Relaxed surfaces of Y2ThNi2 (C2/m)

Miller indices refer to the conventional cell with roughly a = 13.4 Å, b = 3.7 Å, c = 9.7 Å, beta = 105.3°. A slab's termination, or an adsorbate's site, needn't be the most stable one. Unless it was free, the lattice is the bulk crystal's, which may come from another functional.

A (001) slab (8 Ni, 4 Th and 8 Y atoms), relaxed in r2SCAN:
20
Lattice="3.7179 0 0 -1.8589 6.6217 0 0 0 31.9299" pbc="T T F"
Y 1.859 5.755 7.949
Th 1.859 2.221 8.378
Ni 0 3.979 9.18
Ni 1.859 0.025 9.898
Y 1.859 4.935 11.225
Y 0 1.752 11.455
Ni 1.859 0.015 12.704
Ni 1.859 2.56 13.635
Th 0.001 4.389 14.246
Y 0 0.783 14.859
Y 1.859 3.044 17.071
Th -0.001 6.06 17.684
Ni 0 1.266 18.294
Ni 0 3.812 19.226
Y 1.859 2.075 20.475
Y 1.859 5.513 20.704
Ni 0 3.802 22.032
Ni 0 6.469 22.749
Th 0 1.605 23.552
Y 1.859 4.694 23.981
